Relaxed surfaces of Cs4AlIn3Si2P8 (P222)

Miller indices refer to the conventional cell with roughly a = 6.1 Å, b = 11.1 Å, c = 14.8 Å. A slab's termination, or an adsorbate's site, needn't be the most stable one. Unless it was free, the lattice is the bulk crystal's, which may come from another functional.

A (011) slab (8 Al, 32 Cs, 24 In, 64 P and 16 Si atoms), relaxed in r2SCAN+rVV10:
144
Lattice="12.1489 0 0 0 18.5018 0 0 0 34.1473" pbc="T T F"
P 1.882 14.311 8.367
P 11.075 5.157 8.584
Si 11.755 3.035 8.664
Si 2.511 12.184 8.73
P 8.471 13.839 8.698
P 5.467 4.759 8.818
Cs 7.879 17.606 8.963
Cs 1.489 17.915 9.002
Cs 4.597 8.442 9.116
Cs 10.733 8.613 9.203
P 9.851 12.478 9.858
In 11.989 13.943 9.906
P 6.788 3.351 10.003
In 8.958 4.783 10.033
P 4.332 12.095 10.019
In 3.233 4.685 10.145
In 6.255 13.864 10.059
P 1.222 2.988 10.229
P 4.993 16.169 10.608
Al 0.07 5.128 10.684
P 1.805 6.813 10.735
In 3.089 14.49 10.653
P 10.979 16.291 10.681
P 7.817 7.016 10.823
Al 6.093 5.397 11.044
In 9.133 14.669 11.111
Cs 4.339 1.185 11.513
Cs 7.388 10.466 11.537
Cs 10.393 1.208 11.618
Cs 1.425 10.266 11.665
P 10.398 4.792 12.29
P 1.195 13.961 12.282
P 4.356 4.827 12.549
Si 0.07 15.919 12.55
Si 9.168 6.693 12.64
P 7.24 13.997 12.574
Si 6.055 15.923 12.605
Si 3.023 6.665 12.675
P 7.258 17.849 12.779
P 1.225 17.859 12.77
P 4.359 8.521 12.925
P 10.475 8.554 12.935
Cs 7.418 2.932 13.689
Cs 4.363 12.123 13.697
Cs 10.472 12.102 13.704
Cs 1.389 2.94 13.755
In 9.114 17.287 14.431
P 1.688 6.473 14.521
P 7.836 6.452 14.509
P 4.866 15.615 14.512
P 11.01 15.59 14.456
In 3.034 17.345 14.465
Al 6.087 8.121 14.569
Al 0.002 8.175 14.625
P 7.189 10.268 15.088
P 4.233 1.12 15.172
P 10.283 1.091 15.153
In 3.053 8.605 15.205
In 9.117 8.626 15.195
P 1.148 10.287 15.167
In 0.01 17.886 15.171
In 6.08 17.886 15.203
Cs 10.739 4.604 15.929
Cs 1.706 13.827 15.939
Cs 7.767 13.781 16.04
Cs 4.727 4.578 16.051
P 4.969 8.043 16.768
P 11.008 8.089 16.798
P 7.942 17.308 16.819
P 1.842 17.364 16.848
Si 6.082 9.993 17.044
Si 9.119 0.734 17.068
Si 3.044 0.775 17.079
Si 0.007 10.018 17.104
P 7.916 2.647 17.3
P 1.868 2.703 17.329
P 4.934 11.922 17.35
P 11.044 11.968 17.379
Cs 1.693 6.23 18.107
Cs 10.801 15.433 18.096
Cs 7.78 6.184 18.208
Cs 4.665 15.407 18.219
In 0.005 2.125 18.944
In 9.128 11.406 18.942
P 4.209 0.419 18.994
P 10.307 0.389 18.976
In 6.084 2.125 18.976
P 7.223 9.724 18.98
In 3.042 11.385 18.952
P 1.114 9.743 19.059
Al 6.076 11.836 19.523
P 10.94 4.396 19.635
Al 0.013 11.89 19.578
P 7.762 13.538 19.627
P 1.762 13.559 19.639
In 3.039 2.724 19.716
In 9.108 2.666 19.683
P 4.936 4.421 19.692
Cs 4.397 7.909 20.444
Cs 7.464 17.071 20.392
Cs 10.437 7.888 20.45
Cs 1.344 17.079 20.458
P 4.4 11.457 21.213
P 10.434 11.49 21.222
P 1.183 2.162 21.368
P 7.3 2.152 21.377
Si 12.13 4.088 21.542
Si 3.094 13.318 21.507
Si 9.097 13.346 21.472
Si 6.145 4.092 21.597
P 1.166 6.014 21.573
P 10.43 15.184 21.599
P 7.27 6.05 21.865
P 4.324 15.219 21.858
Cs 4.318 0.301 22.529
Cs 7.499 9.745 22.482
Cs 10.413 0.324 22.634
Cs 1.314 9.545 22.611
In 3.058 5.342 23.037
Al 0.019 14.614 23.103
P 1.743 12.995 23.324
P 7.88 13.198 23.412
P 4.904 3.72 23.466
P 11.067 3.842 23.539
In 9.164 5.521 23.495
Al 6.144 14.883 23.463
P 7.296 17.023 23.919
In 9.307 15.326 24.002
In 0.18 6.147 24.088
P 10.407 7.916 24.128
In 2.883 15.228 24.114
P 0.714 16.66 24.145
In 5.915 6.068 24.241
P 3.776 7.533 24.29
Cs 4.659 11.398 24.945
Cs 10.671 11.569 25.032
Cs 7.564 2.096 25.145
Cs 1.805 2.405 25.185
P 11.542 15.252 25.329
P 2.396 6.172 25.449
Si 8.585 7.827 25.417
Si 5.68 16.976 25.483
P 5 14.854 25.563
P 7.956 5.7 25.78

A (103) slab (6 Al, 24 Cs, 18 In, 48 P and 12 Si atoms), relaxed in r2SCAN+rVV10 with the first 36 atoms held:
108
Lattice="11.1091 0 0 0 23.4732 0 0 0 26.672" pbc="T T F"
P 4.151 2.868 12.019
P 9.787 14.537 12.025
P 9.749 6.767 12.308
Cs 9.715 10.544 12.25
P 4.226 18.683 12.31
Cs 4.14 22.357 12.276
Al 2.445 4.61 12.381
Si 5.555 4.61 12.381
Al 8.664 4.61 12.381
Si 0 16.346 12.381
In 3.253 16.346 12.381
In 7.856 16.346 12.381
P 9.749 2.452 12.455
Cs 4.14 10.336 12.487
P 4.226 14.01 12.453
Cs 9.715 22.149 12.513
P 4.151 6.351 12.744
P 9.787 18.156 12.738
P 6.883 12.181 13.938
P 1.36 0.409 14.114
P 6.958 4.607 14.16
Cs 6.969 8.253 14.179
P 1.322 16.324 14.226
Si 0 2.252 14.296
In 3.216 2.252 14.296
In 7.893 2.252 14.296
Cs 1.394 7.978 14.333
In 2.293 13.988 14.296
Si 5.555 13.988 14.296
In 8.816 13.988 14.296
Cs 1.394 19.999 14.259
P 1.322 11.653 14.366
Cs 6.969 19.724 14.413
P 6.958 23.37 14.431
P 1.36 4.094 14.478
P 6.883 15.796 14.653
P 5.479 22.926 7.875
P 3.791 7.804 8.136
P 11.096 10.752 8.12
P 9.505 19.612 8.144
Cs 9.828 15.975 8.181
Cs 4.313 4.067 8.259
Al 9.566 9.178 8.545
In 3.936 21.183 8.486
Cs 9.69 3.43 8.641
P 9.927 6.89 8.633
Cs 4.068 15.194 8.623
P 4.299 18.702 8.609
In 7.545 21.536 8.561
Si 5.091 9.433 8.825
Al 2.007 9.606 8.78
Si 10.691 21.294 8.903
P 9.621 23.135 8.924
P 3.902 11.196 8.978
P 7.202 9.348 9.641
P 1.551 21.171 9.927
P 6.915 16.898 10.111
P 1.405 5.016 10.305
In 7.961 6.967 10.302
Cs 6.959 12.872 10.349
In 2.351 18.761 10.319
Cs 1.381 1.219 10.52
Si 0.073 6.859 10.532
In 3.192 6.964 10.465
P 1.323 16.427 10.533
Si 5.591 18.721 10.479
In 8.759 18.825 10.472
P 6.962 4.634 10.598
Cs 1.357 12.749 10.715
Cs 6.918 1.022 10.787
P 1.373 8.697 10.932
P 6.889 20.535 10.913
P 4.166 21.688 15.719
P 9.78 9.802 15.765
Cs 9.757 5.763 15.897
Cs 4.136 17.608 15.971
P 9.753 2.064 16.142
P 4.229 13.914 16.144
In 7.909 11.515 16.209
Si 11.075 11.615 16.201
Al 2.55 23.37 16.181
Si 5.537 23.425 16.195
Cs 4.137 5.631 16.273
Cs 9.654 17.523 16.328
Al 8.613 23.412 16.303
In 3.202 11.58 16.361
P 4.169 1.725 16.563
P 9.749 13.437 16.569
P 9.56 21.199 16.624
P 4.011 9.167 16.73
P 7.044 7.198 17.743
Si 0.408 21.043 17.68
Si 5.974 9.042 17.768
P 1.415 19.16 17.811
P 6.923 0.021 17.992
Cs 7.049 3.468 18.09
In 9.126 8.783 18.102
P 1.257 11.625 18.072
Cs 1.455 15.14 18.054
In 3.537 20.723 18.079
In 7.251 21.019 18.102
In 1.623 9.141 18.165
Cs 1.256 2.842 18.341
P 1.657 22.729 18.311
P 7.164 10.717 18.533
Cs 6.833 14.381 18.485
P 5.638 19.337 18.717
P 0.088 7.39 18.778

A (112) slab (6 Al, 24 Cs, 18 In, 48 P and 12 Si atoms), relaxed in r2SCAN+rVV10 with the first 40 atoms held:
108
Lattice="12.6614 0 0 5.8285 18.2353 0 0 0 29.3529" pbc="T T F"
Si 1.959 1.329 12.514
Si 8.29 1.329 12.514
Si 4.874 10.447 12.514
Si 11.204 10.447 12.514
Cs 14.193 5.602 12.923
P 13.029 11.797 12.869
Cs 10.774 14.637 12.922
P 3.69 2.71 13.021
P 8.388 17.438 13.042
P 11.767 8.334 13.219
P 12.89 2.247 13.664
Al 7.602 9.575 13.725
P 9.38 11.21 13.683
In 4.821 0.414 13.784
In 11.145 0.417 13.781
In 14.026 9.545 13.766
Cs 6.928 13.915 14.016
Cs 10.305 4.836 14.078
P 7.728 7.331 14.611
P 8.884 1.503 14.698
P 5.566 10.596 14.666
P 16.935 16.276 14.655
Cs 6.275 3.923 15.346
Cs 15.48 12.969 15.329
In 5.468 8.233 15.587
Al 11.893 8.203 15.628
In 8.35 17.361 15.572
In 14.673 17.363 15.569
P 12.93 15.533 15.684
P 3.729 6.395 15.779
P 4.782 0.34 16.313
P 12.851 6.029 16.286
P 13.929 9.42 16.299
P 9.478 15.064 16.336
Cs 2.387 3.069 16.439
Cs 11.634 12.16 16.36
Si 8.29 7.331 16.839
Si 14.621 7.331 16.839
Si 11.204 16.449 16.839
Si 17.535 16.449 16.839
P 6.778 5.81 8.498
Cs 4.712 8.699 8.546
P 15.741 14.755 8.467
Si 5.044 4.512 8.641
Cs 13.799 17.712 8.568
P 5.585 2.352 8.686
Si 14.03 13.439 8.78
P 14.607 11.292 8.989
P 3.152 5.438 9.058
P 12.142 14.347 9.2
In 7.735 3.719 9.464
In 4.075 12.727 9.483
In 1.394 3.729 9.551
Cs 13.116 7.924 9.616
Cs 9.713 17.049 9.562
Al 10.522 12.751 9.71
P 11.749 4.567 10.078
P 8.448 13.646 10.099
P 1.388 1.276 10.303
P 10.635 10.458 10.301
Cs 5.738 16.171 10.745
Cs 9.218 7.148 10.875
In 5.444 2.232 11.249
In 11.751 2.312 11.173
In 8.339 11.414 11.225
P 10.02 0.434 11.373
Al 14.8 11.233 11.381
P 6.639 9.519 11.472
P 7.735 3.469 11.965
P 3.119 9.105 11.98
P 4.183 12.538 11.979
P 12.382 18.189 11.991
Cs 5.279 6.205 12.133
Cs 14.491 15.312 12.141
Cs 11.321 2.45 17.197
P 10.109 8.71 17.194
Cs 7.879 11.499 17.248
P 5.437 14.309 17.395
P 6.614 17.82 17.369
P 8.895 5.204 17.472
P 6.478 8.067 17.994
P 15.799 17.338 17.974
Al 4.685 6.395 18.078
In 11.168 6.529 18.066
In 7.731 15.546 18.111
In 14.064 15.465 18.181
Cs 7.394 1.601 18.505
Cs 3.987 10.685 18.477
P 4.88 4.262 19.032
P 2.643 7.412 19.008
P 11.766 16.497 19.051
P 14.056 13.195 19.245
In 2.629 4.968 19.749
Al 9.277 4.982 19.741
Cs 3.481 0.796 19.781
Cs 12.704 9.86 19.825
In 11.752 14.034 19.771
In 5.452 14.066 19.896
P 13.533 3.285 20.333
P 10.006 12.326 20.299
P 11.026 6.348 20.617
P 9.841 2.977 20.682
Si 11.632 4.199 20.671
Si 8.126 13.268 20.727
P 7.597 15.431 20.673
Cs 11.911 0.018 20.816
Cs 8.443 9.044 20.773
P 6.388 11.975 20.883
